Relaxed structures from a DFT study of the etch step *Al + *OH + HF(g) → *Al-F + H2O(g) (HF turning OH into H2O; once the site has reacted with 1 HF) on bare α-Al2O3(0001)

They can include metastable forms and reference structures, such as a clean host or a free molecule. Learned potentials proposed many of the starting structures, and made any amorphous part.

A slab (Al56F2O83), relaxed in r2SCAN+rVV10 with the first 35 atoms held:
141
Lattice="12.5758 0 0 -6.2879 10.891 0 0 0 25" pbc="T T F"
Al 0 0 6
Al 8.09 1.56 6
Al 3.59 3.11 6
Al -0.9 4.67 6
Al 7.19 6.22 6
Al 2.7 7.78 6
Al -1.8 9.34 6
O 11 0.59 6.14
O 1.3 1.07 6.14
O 3.87 1.45 6.14
O 6.51 2.15 6.14
O 9.38 2.62 6.14
O -0.62 3.01 6.14
O 2.02 3.7 6.14
O 4.89 4.18 6.14
O 7.46 4.57 6.14
O -2.47 5.26 6.14
O 0.4 5.74 6.14
O 2.97 6.12 6.14
O 5.61 6.81 6.14
O -4.09 7.29 6.14
O -1.52 7.68 6.14
O 1.12 8.37 6.14
O 3.99 8.85 6.14
O 6.57 9.23 6.14
O -3.37 9.93 6.14
O -0.5 10.4 6.14
O 2.07 10.79 6.14
Al 5.39 1.04 7
Al 0.9 2.59 7
Al 8.98 4.15 7
Al 4.49 5.71 7
Al 0 7.26 7
Al -4.49 8.82 7
Al 3.59 10.37 7
Al 2.695 0.522 7.292
Al 10.784 2.072 7.286
Al 6.283 3.634 7.29
Al 1.798 5.186 7.288
Al -2.696 6.746 7.286
Al 5.391 8.298 7.288
Al 0.896 9.853 7.286
O 4.279 0.064 8.285
O 6.789 0.562 8.283
O 9.59 0.938 8.283
O -0.215 1.618 8.282
O 2.302 2.118 8.283
O 5.102 2.491 8.287
O 7.869 3.175 8.288
O 10.375 3.678 8.272
O 0.617 4.045 8.276
O 3.378 4.735 8.282
O 5.891 5.23 8.284
O 8.693 5.603 8.287
O -1.12 6.285 8.283
O 1.4 6.787 8.283
O 4.202 7.158 8.284
O 6.972 7.841 8.283
O -3.089 8.34 8.281
O -0.287 8.713 8.284
O 2.478 9.397 8.285
O 4.996 9.893 8.276
O -4.776 10.265 8.277
Al -0.892 4.658 9.136
Al 8.08 1.553 9.173
Al 3.587 3.12 9.171
Al 7.178 6.228 9.184
Al 2.694 7.773 9.184
Al -1.796 9.336 9.176
Al -6.28 10.886 9.177
Al 5.388 1.043 9.585
Al 0.901 2.596 9.632
Al 8.971 4.163 9.577
Al 4.486 5.71 9.594
Al 0.003 7.268 9.585
Al -4.493 8.814 9.585
Al 3.592 10.36 9.575
O 11.18 0.467 10.446
O -0.65 3.24 10.434
O 8.378 0.118 10.475
O 1.121 0.962 10.462
O 3.874 1.664 10.479
O 6.69 2.041 10.484
O 9.216 2.561 10.496
O 2.205 3.589 10.484
O 4.707 4.09 10.482
O 7.469 4.776 10.481
O -2.32 5.136 10.51
O 0.22 5.644 10.454
O 2.979 6.322 10.495
O 5.788 6.706 10.482
O 8.302 7.199 10.481
O -1.51 7.891 10.476
O 1.295 8.261 10.483
O 3.811 8.754 10.478
O 6.587 9.443 10.483
O -3.192 9.813 10.468
O -0.678 10.318 10.483
Al 2.687 0.509 11.43
Al 10.804 2.032 11.367
Al 6.287 3.641 11.484
Al 1.778 5.14 11.534
Al -2.705 6.767 11.483
Al 5.399 8.314 11.48
Al 0.906 9.859 11.479
Al 3.575 3.126 11.742
Al -0.874 4.733 11.668
Al 0.034 0.055 11.782
Al 8.087 1.565 11.76
Al 7.188 6.226 11.77
Al 2.698 7.773 11.762
Al -1.794 9.347 11.76
O 6.971 0.459 12.628
O 9.62 1.162 12.598
O -0.422 1.564 12.562
F 2.479 1.993 12.555
O 5.095 2.697 12.62
O 7.717 3.099 12.623
O 0.566 4.242 12.614
O 3.187 4.618 12.649
O 6.059 5.119 12.627
O 8.719 5.798 12.626
O -1.298 6.218 12.6
O 1.571 6.671 12.633
O 4.221 7.367 12.629
O 6.797 7.757 12.63
O -2.924 8.247 12.625
O -0.275 8.932 12.63
O 2.311 9.316 12.617
O 5.186 9.808 12.615
O -4.743 10.507 12.626
O -2.205 10.883 12.608
Al 5.393 1.042 12.767
O -1.902 3.581 12.75
Al 9.039 4.145 12.753
Al 4.479 5.703 12.779
Al 0.004 7.274 12.799
Al -4.496 8.844 12.786
Al 3.609 10.391 12.769
Al -0.215 2.979 13.496
F -0.189 2.932 15.143

A slab (Al56F2O83), relaxed in r2SCAN+rVV10 with the first 35 atoms held:
141
Lattice="12.5758 0 0 -6.2879 10.891 0 0 0 25" pbc="T T F"
Al 0.001 0 6
Al 8.085 1.556 6
Al 3.594 3.112 6
Al -0.897 4.668 6
Al 7.187 6.224 6
Al 2.696 7.78 6
Al -1.796 9.335 6
O 11.002 0.59 6.137
O 1.299 1.069 6.137
O 3.871 1.453 6.137
O 6.511 2.146 6.137
O 9.383 2.625 6.137
O -0.621 3.009 6.137
O 2.019 3.702 6.137
O 4.892 4.181 6.137
O 7.464 4.565 6.137
O -2.472 5.258 6.137
O 0.401 5.737 6.137
O 2.972 6.121 6.137
O 5.612 6.814 6.137
O -4.091 7.293 6.137
O -1.519 7.677 6.137
O 1.121 8.369 6.137
O 3.994 8.848 6.137
O 6.565 9.233 6.137
O -3.37 9.925 6.137
O -0.498 10.404 6.137
O 2.074 10.789 6.137
Al 5.391 1.038 7.002
Al 0.899 2.594 7.002
Al 8.984 4.149 7.002
Al 4.492 5.705 7.002
Al 0.001 7.261 7.002
Al -4.491 8.817 7.002
Al 3.594 10.373 7.002
Al 2.694 0.537 7.299
Al 10.787 2.075 7.283
Al 6.277 3.622 7.29
Al 1.805 5.177 7.3
Al -2.693 6.741 7.279
Al 5.392 8.306 7.275
Al 0.899 9.848 7.277
O 4.285 0.036 8.266
O 6.797 0.562 8.276
O 9.594 0.941 8.278
O -0.215 1.62 8.28
O 2.322 2.114 8.333
O 5.097 2.496 8.32
O 7.859 3.172 8.301
O 10.372 3.68 8.281
O 0.606 4.047 8.26
O 3.389 4.73 8.288
O 5.916 5.257 8.257
O 8.698 5.596 8.291
O -1.121 6.282 8.279
O 1.423 6.783 8.306
O 4.199 7.168 8.284
O 6.952 7.829 8.303
O -3.102 8.317 8.272
O -0.28 8.704 8.288
O 2.475 9.406 8.274
O 4.996 9.897 8.271
O -4.784 10.259 8.277
Al -0.884 4.662 9.147
Al 0.003 0.005 9.169
Al 8.095 1.548 9.183
Al 7.209 6.213 9.201
Al 2.695 7.816 9.2
Al -1.803 9.294 9.174
Al 4.496 5.705 9.427
Al 5.391 1.014 9.491
Al 3.585 3.131 9.45
Al 0.914 2.627 9.633
Al 8.973 4.157 9.586
Al 0.013 7.236 9.61
Al -4.523 8.794 9.579
Al 3.592 10.379 9.58
O 11.188 0.487 10.442
O -0.667 3.237 10.446
O -3.203 9.764 10.419
O 8.371 0.128 10.462
O 1.142 0.981 10.472
O 6.624 2.036 10.501
O 9.191 2.547 10.488
O 2.148 3.577 10.516
O 4.766 4.258 10.486
O 7.457 4.796 10.494
O 0.185 5.623 10.457
O 8.267 7.187 10.489
O -1.519 7.879 10.479
O 1.318 8.237 10.495
O 3.799 8.78 10.457
O 6.577 9.461 10.49
O -0.687 10.312 10.478
O 4.002 1.57 10.556
O -2.359 5.125 10.553
O 3.095 6.252 10.577
O 5.722 6.678 10.564
Al 2.719 0.436 11.28
Al 10.783 2.04 11.364
Al 6.262 3.648 11.414
Al -2.718 6.766 11.499
Al 5.375 8.388 11.527
Al 0.897 9.872 11.502
Al -0.849 4.729 11.675
Al 1.89 4.912 11.736
Al 0.032 0.1 11.78
Al 8.053 1.564 11.797
Al 7.171 6.255 11.842
Al 2.671 7.786 11.819
Al -1.791 9.336 11.791
Al 4.432 5.804 11.868
Al 5.265 1.128 12.177
O 4.015 0.014 12.545
O 6.854 0.478 12.527
O 9.596 1.169 12.612
O -0.435 1.589 12.574
O 7.716 3.147 12.579
O -1.314 6.202 12.619
O 1.567 6.613 12.621
O 4.235 7.401 12.558
O 6.808 7.818 12.636
O -2.949 8.258 12.623
O -0.271 8.892 12.619
O 2.294 9.342 12.641
O 5.184 9.869 12.636
O -4.724 10.59 12.603
O 5.211 2.727 12.728
O 0.551 4.192 12.711
Al 9.036 4.178 12.747
O 5.925 5.131 12.662
O 8.685 5.825 12.674
O -1.923 3.586 12.758
O 3.363 4.739 12.814
Al 0.011 7.235 12.814
Al -4.495 8.917 12.828
Al 3.595 10.405 12.839
Al -0.339 2.976 13.567
Al 4.73 4.07 13.676
F -0.361 2.895 15.208
F 4.849 4.071 15.311
